Relaxed crystal structures

CsPrMo2O8 (Pccm), relaxed in HSE06:
{"group": "Pccm", "cell": {"a": 5.127, "b": 9.756, "c": 8.43}, "sites": [["Cs", "2e", 0, 0, 0.25], ["Pr", "2g", 0, 0.5, 0.25], ["Mo", "4q", 0.4805, 0.3009, 0], ["O", "4q", 0.2577, 0.5736, 0], ["O", "4q", 0.3815, 0.8585, 0], ["O", "8r", 0.2716, 0.312, 0.1657]]}

BaMgMo2O8 (C2/c), relaxed in HSE06:
{"group": "C2/c", "cell": {"a": 9.92, "b": 5.703, "c": 14.374, "beta": 90.23}, "sites": [["Ba", "4e", 0, 0.0551, 0.25], ["Mg", "4a", 0, 0, 0], ["Mo", "8f", 0.1668, 0.4828, 0.623], ["O", "8f", 0.0814, 0.2154, 0.603], ["O", "8f", 0.0819, 0.2796, 0.0731], ["O", "8f", 0.1638, 0.0334, 0.412], ["O", "8f", 0.1667, 0.4608, 0.2418]]}

BaSrMo2O8 (I-4), relaxed in HSE06:
{"group": "I-4", "cell": {"a": 5.528, "c": 12.421}, "sites": [["Ba", "2b", 0, 0, 0.5], ["Sr", "2d", 0, 0.5, 0.75], ["Mo", "2a", 0, 0, 0], ["Mo", "2c", 0, 0.5, 0.25], ["O", "8g", 0.2359, 0.1168, 0.0798], ["O", "8g", 0.7698, 0.3646, 0.173]]}

BaCaMo2O8 (C2/c), relaxed in HSE06:
{"group": "C2/c", "cell": {"a": 10.285, "b": 5.875, "c": 15.104, "beta": 89.83}, "sites": [["Ba", "4e", 0, 0.0674, 0.25], ["Ca", "4a", 0, 0, 0], ["Mo", "8f", 0.1671, 0.4786, 0.6356], ["O", "8f", 0.0866, 0.2167, 0.617], ["O", "8f", 0.0856, 0.2968, 0.0835], ["O", "8f", 0.1685, 0.0352, 0.3971], ["O", "8f", 0.1618, 0.4553, 0.2475]]}

BaSrMo2O8 (C2/c), relaxed in HSE06:
{"group": "C2/c", "cell": {"a": 10.471, "b": 5.939, "c": 15.626, "beta": 89.52}, "sites": [["Ba", "4e", 0, 0.0733, 0.25], ["Sr", "4a", 0, 0, 0], ["Mo", "8f", 0.1676, 0.4751, 0.6424], ["O", "8f", 0.0901, 0.2145, 0.6245], ["O", "8f", 0.0879, 0.3072, 0.0893], ["O", "8f", 0.1701, 0.0366, 0.3885], ["O", "8f", 0.1588, 0.454, 0.25]]}

BaCaMo2O8 (C2/c), relaxed in HSE06:
{"group": "C2/c", "cell": {"a": 31.846, "b": 5.894, "c": 10.204, "beta": 108.54}, "sites": [["Ba", "8f", 0.125, 0.2127, 0.9112], ["Ca", "4c", 0.25, 0.25, 0], ["Ca", "4e", 0, 0.7623, 0.25], ["Mo", "8f", 0.068, 0.2675, 0.4971], ["Mo", "8f", 0.1821, 0.261, 0.2774], ["O", "8f", 0.0477, 0.4782, 0.9102], ["O", "8f", 0.045, 0.0289, 0.397], ["O", "8f", 0.0596, 0.2556, 0.6605], ["O", "8f", 0.1242, 0.2554, 0.5182], ["O", "8f", 0.1262, 0.2281, 0.1877], ["O", "8f", 0.1912, 0.4783, 0.8677], ["O", "8f", 0.1988, 0.0294, 0.3915], ["O", "8f", 0.208, 0.2562, 0.1497]]}

BaCaMo2O8 (I-4), relaxed in HSE06:
{"group": "I-4", "cell": {"a": 5.453, "c": 12.134}, "sites": [["Ba", "2b", 0, 0, 0.5], ["Ca", "2d", 0, 0.5, 0.75], ["Mo", "2a", 0, 0, 0], ["Mo", "2c", 0, 0.5, 0.25], ["O", "8g", 0.2394, 0.1159, 0.0825], ["O", "8g", 0.7692, 0.3531, 0.1732]]}

BaCaMo2O8 (P2/c), relaxed in HSE06:
{"group": "P2/c", "cell": {"a": 5.466, "b": 12.147, "c": 5.401, "beta": 89.13}, "sites": [["Ba", "2e", 0, 0.6311, 0.25], ["Ca", "2f", 0.5, 0.8844, 0.25], ["Mo", "2e", 0, 0.1077, 0.25], ["Mo", "2f", 0.5, 0.3524, 0.25], ["O", "4g", 0.2361, 0.0335, 0.4006], ["O", "4g", 0.1413, 0.1913, 0.0261], ["O", "4g", 0.736, 0.5627, 0.8536], ["O", "4g", 0.6176, 0.7249, 0.4983]]}
